Relaxed point defects in In2Te5 (I4/m)

Each is one defect in a periodic cell, named by the atoms that it adds and removes. Nearby atoms may have rearranged, and its site needn't be the most stable one. Unless it was free, the lattice is the bulk crystal's, which may come from another functional.

One Te vacancy (In42Te104, charge -2), relaxed in r2SCAN+rVV10:
146
Lattice="-16.2093 0 7.3516 -8.1046 -16.2093 0 4.0523 4.0523 18.3791" pbc="T T T"
In -8.179 -12.237 1.783
In -4.058 -8.102 1.834
Te -10.588 -14.748 3.671
Te -14.744 -13.758 3.679
Te -6.639 -13.726 3.678
Te -12.147 -12.168 3.681
Te -9.559 -10.593 3.656
Te -5.642 -9.563 3.671
Te -10.573 -6.65 3.682
Te -6.661 -5.625 3.682
Te -4.05 -4.04 3.673
Te -1.457 -2.488 3.659
Te -5.616 -1.455 3.66
In -16.184 -12.162 5.516
In -8.1 -12.152 5.503
In -12.158 -8.117 5.511
In -4.049 -8.113 5.5
In -8.11 -4.032 5.51
In -4.054 0.003 5.507
In -20.334 -16.14 5.57
Te -21.773 -14.599 7.345
Te -13.596 -14.62 7.344
Te -17.792 -13.6 7.349
Te -9.674 -13.617 7.35
Te -14.603 -10.706 7.349
Te -13.593 -6.515 7.346
Te -5.502 -6.524 7.339
Te -17.765 -5.494 7.347
Te -9.688 -5.506 7.347
Te 0.003 0.001 7.349
Te -6.521 -10.7 7.356
Te -18.788 -9.676 7.361
Te -10.687 -9.691 7.354
Te -16.197 -8.052 7.353
Te -8.108 -8.103 7.355
Te -14.584 -2.556 7.355
Te -6.535 -2.585 7.354
Te -10.713 -1.552 7.362
Te -2.591 -1.576 7.353
Te -8.156 0.014 7.354
In -16.128 -3.991 9.132
In -12.232 0.082 9.133
In -16.181 -12.165 9.176
In -8.095 -12.168 9.192
In -12.158 -8.109 9.184
In -4.062 -8.103 9.189
In -8.107 -4.046 9.187
In -4.055 0.012 9.181
Te -18.692 -14.754 11.016
Te -14.745 -13.742 11.043
Te -6.65 -13.74 11.046
Te -20.265 -12.169 11.025
Te -12.153 -12.163 11.03
Te -17.652 -10.579 11.008
Te -9.558 -10.58 11.016
Te -13.732 -9.571 11.029
Te -5.638 -9.559 11.033
Te -18.677 -6.652 11.022
Te -10.573 -6.658 11.028
Te -2.477 -6.65 11.029
Te -14.752 -5.625 11.021
Te -6.655 -5.628 11.036
Te -4.055 -4.056 11.019
Te -12.168 -4.049 11.031
Te -9.564 -2.461 11.019
Te -1.456 -2.476 11.023
Te -13.721 -1.462 11.022
Te -5.629 -1.455 11.024
Te -2.465 1.452 11.028
In -16.22 -12.151 12.862
In -8.111 -12.149 12.878
In -12.141 -8.121 12.867
In -4.05 -8.112 12.878
In -16.211 -4.048 12.852
In -8.119 -4.039 12.865
In -12.149 -0.009 12.856
In -4.042 -0.008 12.869
Te -17.796 -13.611 14.704
Te -14.633 -10.705 14.708
Te -6.538 -10.696 14.71
Te -18.804 -9.685 14.708
Te -10.697 -9.698 14.713
Te -16.206 -8.103 14.712
Te -8.092 -8.111 14.701
Te -13.605 -6.531 14.695
Te -5.51 -6.535 14.709
Te -17.785 -5.509 14.702
Te -9.687 -5.501 14.705
Te -1.583 -5.507 14.71
Te -14.624 -2.599 14.698
Te -6.527 -2.589 14.701
Te -10.701 -1.578 14.717
Te -2.609 -1.579 14.723
Te -8.106 0.005 14.699
Te 0.005 0.012 14.706
Te -13.612 1.583 14.686
Te -5.514 1.584 14.688
Te -1.57 2.596 14.717
In -12.153 -8.113 16.544
In -16.199 -4.056 16.542
In -8.103 -4.049 16.547
In -12.167 0.011 16.539
In -16.207 -12.17 16.552
In -8.028 -12.241 16.598
In -4.133 -8.167 16.601
In -4.08 0.007 16.556
Te -20.264 -12.159 18.382
Te -12.104 -12.175 18.378
Te -17.671 -10.581 18.378
Te -9.548 -10.608 18.369
Te -13.724 -9.575 18.378
Te -5.675 -9.605 18.377
Te -10.573 -6.652 18.385
Te -2.498 -6.663 18.385
Te -14.758 -5.635 18.393
Te -6.667 -5.642 18.386
Te -12.153 -4.054 18.377
Te -4.064 -4.104 18.38
Te -9.574 -2.466 18.377
Te -1.471 -2.483 18.372
Te -13.74 -1.459 18.375
Te -5.658 -1.451 18.384
Te -2.466 1.439 18.383
Te -10.588 1.459 18.382
Te 1.513 2.443 18.388
Te -6.665 2.461 18.389
In -16.207 -12.16 20.225
In -12.149 -8.127 20.222
In -16.211 -4.046 20.232
In -8.103 -4.04 20.221
In -12.161 -0.006 20.228
In -4.076 0.003 20.216
In 0.073 3.984 20.162
Te -9.688 -5.507 22.049
Te -8.114 0.012 22.05
Te -14.644 -10.702 22.072
Te -18.804 -9.67 22.073
Te -16.21 -8.119 22.056
Te -13.599 -6.535 22.05
Te -14.619 -2.594 22.061
Te -10.702 -1.563 22.076
Te -13.622 1.568 22.053
Te -5.515 1.6 22.053
Te -9.674 2.591 22.061
In -16.202 -4.056 23.898
In -12.083 0.079 23.949
